Relaxed structures from a DFT study of the gas-phase oxidative addition RhCl(PF3)2 + SiH2Cl2 → RhH(SiHCl2)Cl(PF3)2

They can include metastable forms and fragments. Learned potentials proposed many of the starting structures.

A free molecule (3 Cl, 6 F, 2 H, 2 P, 1 Rh and 1 Si atoms, singlet), relaxed in ωB97X-D3(BJ):
15
pbc="F F F"
Rh -0.395 -0.377 0.146
Cl -0.701 -1.597 2.102
Cl 1.921 1.871 1.041
Si 1.002 1.195 -0.671
H 0.468 2.396 -1.335
Cl 2.469 0.46 -1.901
F -3.095 0.84 1.378
P -1.61 1.204 1.15
F -1.205 1.648 2.568
F -1.783 2.595 0.481
F 2.087 -2.472 -0.216
P 0.663 -2.155 -0.722
F 0.874 -2.263 -2.252
F -0.028 -3.516 -0.477
H -0.668 0.171 -1.293
